Relaxed point defects in SnO2 (P42/mnm)

Each is one defect in a periodic cell, named by the atoms that it adds and removes. Nearby atoms may have rearranged, and its site needn't be the most stable one. Unless it was free, the lattice is the bulk crystal's, which may come from another functional.

One interstitial Mn atom (MnO48Sn24, charge +3, atomic moments summing to 3.9 μB), loosely relaxed in r2SCAN:
73
Lattice="9.52 0 0 0 9.52 0 0 0 9.6024" pbc="T T T"
O 1.578 1.331 0.15
O 3.176 8.199 0.162
Mn 2.38 -0.001 1.585
O 3.917 1.011 1.587
O 8.606 0.952 1.588
Sn 7.129 2.398 1.588
Sn 2.435 2.707 1.586
O 5.637 3.781 1.588
O 0.886 3.922 1.588
O 3.875 5.596 1.588
O 8.643 5.737 1.588
Sn 2.325 6.812 1.591
Sn 7.151 7.12 1.588
O 0.844 8.508 1.588
O 5.675 8.566 1.588
O 1.586 1.317 3.013
O 3.181 8.19 3.026
Sn 9.382 0.03 3.234
O 6.28 1.428 3.199
O 8.017 3.329 3.185
O 3.305 3.358 3.248
Sn 4.831 4.755 3.223
Sn 9.449 4.761 3.222
O 6.261 6.189 3.185
O 8 8.088 3.2
Sn 4.897 9.486 3.235
O 1.452 6.159 3.251
O 3.866 0.91 4.749
O 0.895 8.608 4.749
O 8.634 1.007 4.818
Sn 2.398 2.34 4.794
Sn 7.129 2.413 4.816
O 0.891 3.738 4.75
O 5.647 3.82 4.823
O 8.633 5.696 4.822
O 3.867 5.776 4.752
Sn 7.151 7.104 4.816
Sn 2.365 7.178 4.796
O 5.647 8.512 4.821
Sn 4.753 0.006 6.39
O 1.515 1.388 6.388
O 6.23 1.425 6.39
O 3.269 3.326 6.39
O 8.051 3.341 6.389
Sn 0.056 4.716 6.389
Sn 4.705 4.802 6.39
O 1.491 6.192 6.39
O 6.23 6.177 6.39
O 3.246 8.13 6.392
O 8.05 8.094 6.389
Sn 0.007 9.512 6.389
O 3.866 0.911 8.029
O 8.633 1.006 7.958
Sn 2.396 2.341 7.984
Sn 7.129 2.414 7.963
O 0.893 3.743 8.027
O 5.648 3.822 7.957
O 8.633 5.698 7.956
O 3.869 5.78 8.029
Sn 7.152 7.105 7.964
Sn 2.363 7.177 7.986
O 5.647 8.512 7.96
O 0.895 8.608 8.029
Sn 9.383 0.033 9.543
O 3.308 3.359 9.529
O 1.455 6.16 9.531
Sn 4.898 9.489 9.544
O 6.28 1.43 9.578
O 8.019 3.329 9.593
Sn 4.831 4.756 9.557
Sn 9.449 4.763 9.556
O 6.263 6.189 9.594
O 8 8.09 9.58

One interstitial Mn atom (MnO48Sn24, charge +1, atomic moments summing to 3.9 μB), loosely relaxed in r2SCAN:
73
Lattice="9.52 0 0 0 9.52 0 0 0 9.6024" pbc="T T T"
Mn 2.408 0 0
Sn 9.252 0.062 0.003
O 6.316 1.492 0.001
O 1.32 1.627 0.002
O 3.353 3.302 0.001
O 8.129 3.281 0.001
Sn 0.018 4.75 -0.001
Sn 4.793 4.771 0.001
O 6.202 6.24 0
O 8.017 8.028 -0.001
O 3.792 0.845 1.498
O 1.012 8.671 1.499
Sn 7.164 2.444 1.63
Sn 2.422 2.491 1.64
O 0.977 3.903 1.617
O 5.731 3.874 1.597
O 3.831 5.617 1.62
O 8.599 5.648 1.598
Sn 2.385 7.03 1.639
Sn 7.167 7.077 1.629
O 8.544 0.922 1.666
O 5.786 8.599 1.662
Sn 4.76 0.004 3.206
O 1.474 1.479 3.174
O 6.173 1.496 3.182
O 3.387 3.28 3.233
O 8.107 3.288 3.226
Sn 0.002 4.761 3.222
Sn 4.806 4.761 3.221
O 1.423 6.24 3.232
O 6.223 6.234 3.225
O 3.336 8.04 3.172
O 8.157 8.024 3.183
Sn 0.048 9.517 3.208
O 3.801 0.886 4.803
O 8.598 0.893 4.803
Sn 7.145 2.346 4.801
Sn 2.391 2.375 4.802
O 0.967 3.846 4.8
O 5.745 3.848 4.8
O 3.842 5.675 4.803
O 8.585 5.673 4.802
Sn 2.419 7.145 4.801
Sn 7.183 7.176 4.801
O 1.01 8.635 4.8
O 5.731 8.628 4.8
Sn 4.761 0.004 6.395
O 1.475 1.479 6.43
O 6.174 1.496 6.42
O 3.387 3.281 6.37
O 8.108 3.287 6.377
Sn 0.003 4.761 6.38
Sn 4.807 4.76 6.381
O 1.423 6.24 6.37
O 6.224 6.233 6.378
O 3.337 8.041 6.428
O 8.159 8.024 6.42
Sn 0.049 9.517 6.396
O 8.545 0.922 7.942
O 5.787 8.598 7.936
Sn 7.164 2.444 7.974
Sn 2.424 2.491 7.963
O 0.978 3.904 7.982
O 5.731 3.873 8.005
O 3.833 5.617 7.986
O 8.599 5.647 8.006
Sn 2.387 7.03 7.962
Sn 7.167 7.077 7.973
O 3.8 0.851 8.104
O 1.02 8.677 8.104
O 1.457 6.219 9.601
O 3.492 7.892 9.601
Sn 5.08 9.458 9.6

One interstitial Mn atom (MnO48Sn24, charge +5, atomic moments summing to 3.8 μB), relaxed in r2SCAN:
73
Lattice="9.52 0 0 0 9.52 0 0 0 9.6024" pbc="T T T"
Mn 2.378 0.005 0
Sn 9.171 0.099 0
O 1.364 1.54 0.001
O 6.283 1.492 0
O 8.122 3.24 0
O 3.339 3.296 0
Sn 4.787 4.776 0
Sn 9.489 4.756 0.001
O 1.417 6.235 0.001
O 6.154 6.292 0
O 3.393 7.991 0
O 7.994 8.039 0
Sn 5.104 9.434 0
O 3.595 0.737 1.339
O 1.162 8.795 1.339
Sn 2.401 2.54 1.641
Sn 7.128 2.455 1.632
O 0.938 3.907 1.61
O 5.716 3.898 1.601
O 3.819 5.626 1.609
O 8.557 5.633 1.601
Sn 2.356 6.991 1.641
Sn 7.147 7.079 1.631
O 8.534 0.93 1.679
O 5.739 8.601 1.679
Sn 0.042 0.055 3.217
O 1.48 1.494 3.162
O 6.08 1.491 3.153
O 3.4 3.263 3.226
O 8.061 3.264 3.245
Sn 9.483 4.745 3.223
Sn 4.792 4.787 3.223
O 1.356 6.268 3.225
O 6.217 6.266 3.245
O 3.277 8.036 3.163
O 8.198 8.038 3.153
Sn 4.713 9.477 3.217
O 3.768 0.856 4.801
O 8.55 0.899 4.802
Sn 7.065 2.316 4.801
Sn 2.389 2.385 4.802
O 0.951 3.852 4.801
O 5.713 3.855 4.801
O 3.805 5.68 4.802
O 8.563 5.677 4.802
Sn 2.367 7.147 4.801
Sn 7.21 7.216 4.802
O 5.725 8.632 4.801
O 0.988 8.675 4.801
Sn 0.043 0.055 6.387
O 1.479 1.495 6.44
O 6.078 1.494 6.45
O 3.399 3.264 6.378
O 8.059 3.266 6.357
Sn 9.484 4.744 6.38
Sn 4.793 4.786 6.38
O 1.355 6.269 6.377
O 6.214 6.268 6.358
O 3.276 8.038 6.44
O 8.195 8.041 6.45
Sn 4.714 9.477 6.385
O 8.536 0.932 7.924
O 5.741 8.602 7.924
Sn 2.4 2.54 7.961
Sn 7.128 2.454 7.971
O 0.938 3.906 7.994
O 5.718 3.899 8.002
O 3.818 5.625 7.993
O 8.559 5.634 8.002
Sn 2.355 6.991 7.961
Sn 7.147 7.078 7.971
O 3.594 0.737 8.263
O 1.161 8.794 8.264

One interstitial Mn atom (MnO48Sn24, charge +2, atomic moments summing to 4.8 μB), loosely relaxed in r2SCAN:
73
Lattice="9.52 0 0 0 9.52 0 0 0 9.6024" pbc="T T T"
O 1.536 1.387 0.095
O 3.238 8.117 0.089
O 8.596 0.941 1.588
O 4.009 1.082 1.588
Sn 7.131 2.391 1.589
Sn 2.438 2.667 1.59
O 5.661 3.801 1.588
O 0.901 3.919 1.587
O 3.86 5.599 1.59
O 8.619 5.717 1.587
Sn 2.322 6.851 1.589
Sn 7.149 7.127 1.589
O 0.751 8.436 1.586
O 5.685 8.577 1.588
Mn 2.38 9.519 1.581
O 1.526 1.399 3.086
O 3.221 8.135 3.08
Sn 9.407 0.015 3.225
O 6.283 1.433 3.206
O 8.036 3.321 3.184
O 3.303 3.366 3.25
Sn 4.819 4.758 3.217
Sn 9.462 4.759 3.216
O 1.458 6.151 3.249
O 6.246 6.196 3.184
O 7.999 8.085 3.205
Sn 4.873 9.505 3.224
O 3.855 0.924 4.758
O 8.619 0.975 4.818
Sn 2.376 2.355 4.798
Sn 7.142 2.404 4.809
O 0.893 3.775 4.771
O 5.669 3.822 4.812
O 3.87 5.747 4.769
O 8.613 5.695 4.812
Sn 7.139 7.114 4.809
Sn 2.383 7.164 4.797
O 5.658 8.54 4.816
O 0.905 8.595 4.759
Sn 4.755 0.016 6.389
O 1.492 1.399 6.39
O 6.226 1.441 6.389
O 3.277 3.318 6.39
O 8.058 3.334 6.389
Sn 0.037 4.741 6.391
Sn 4.724 4.777 6.389
O 1.484 6.2 6.39
O 6.222 6.185 6.389
O 3.268 8.12 6.391
O 8.055 8.077 6.389
Sn 0.005 9.502 6.39
O 3.856 0.923 8.021
O 8.622 0.978 7.962
Sn 2.378 2.355 7.983
Sn 7.141 2.404 7.969
O 0.891 3.772 8.01
O 5.667 3.822 7.967
O 3.867 5.743 8.008
O 8.612 5.697 7.967
Sn 7.138 7.114 7.97
Sn 2.384 7.163 7.983
O 5.662 8.544 7.96
O 0.905 8.594 8.021
O 3.302 3.367 9.532
O 1.458 6.152 9.531
Sn 9.405 0.013 9.554
O 6.283 1.433 9.573
O 8.035 3.321 9.595
Sn 4.818 4.758 9.562
Sn 9.462 4.76 9.561
O 6.243 6.198 9.595
O 7.996 8.085 9.573
Sn 4.875 9.504 9.553

One interstitial Mn atom (MnO48Sn24, charge +4, atomic moments summing to 2.9 μB), relaxed in r2SCAN:
73
Lattice="9.52 0 0 0 9.52 0 0 0 9.6024" pbc="T T T"
O 1.649 1.215 0.252
O 3.112 8.304 0.255
Mn 2.38 -0.001 1.589
O 3.913 1.015 1.589
O 8.616 0.96 1.588
Sn 7.133 2.411 1.588
Sn 2.467 2.73 1.589
O 5.617 3.777 1.588
O 0.893 3.909 1.588
O 3.867 5.609 1.588
O 8.664 5.741 1.588
Sn 2.294 6.788 1.588
Sn 7.147 7.107 1.588
O 0.848 8.503 1.588
O 5.665 8.558 1.589
O 1.648 1.215 2.923
O 3.112 8.303 2.926
Sn 9.363 0.019 3.232
O 6.287 1.436 3.196
O 8.01 3.336 3.186
Sn 4.833 4.766 3.222
Sn 9.448 4.752 3.222
O 6.27 6.183 3.186
O 7.994 8.082 3.196
Sn 4.917 9.5 3.232
O 3.308 3.354 3.263
O 1.452 6.165 3.262
O 3.867 0.901 4.748
O 0.897 3.706 4.737
O 3.862 5.811 4.737
O 0.894 8.618 4.748
O 8.651 1.026 4.81
Sn 2.432 2.348 4.814
Sn 7.121 2.42 4.816
O 5.637 3.832 4.826
O 8.643 5.686 4.826
Sn 7.16 7.098 4.816
Sn 2.329 7.172 4.813
O 5.629 8.492 4.809
Sn 0.001 0.01 6.39
O 1.533 1.388 6.39
O 6.232 1.415 6.389
O 8.047 3.333 6.389
O 3.28 3.352 6.39
Sn 0.054 4.686 6.389
Sn 4.707 4.832 6.39
O 1.481 6.166 6.389
O 6.234 6.186 6.389
O 3.228 8.131 6.39
O 8.048 8.103 6.389
Sn 4.76 9.508 6.39
O 3.867 0.9 8.031
O 8.651 1.026 7.969
Sn 2.432 2.347 7.966
Sn 7.121 2.42 7.963
O 0.898 3.707 8.041
O 5.637 3.832 7.952
O 8.644 5.687 7.951
O 3.864 5.812 8.041
Sn 7.16 7.098 7.963
Sn 2.328 7.17 7.966
O 5.63 8.492 7.969
O 0.893 8.617 8.031
Sn 9.363 0.018 9.546
O 3.309 3.354 9.517
O 1.453 6.163 9.517
Sn 4.917 9.499 9.547
O 6.287 1.436 9.582
O 8.01 3.335 9.592
Sn 4.833 4.766 9.556
Sn 9.447 4.752 9.555
O 6.271 6.183 9.592
O 7.993 8.083 9.582
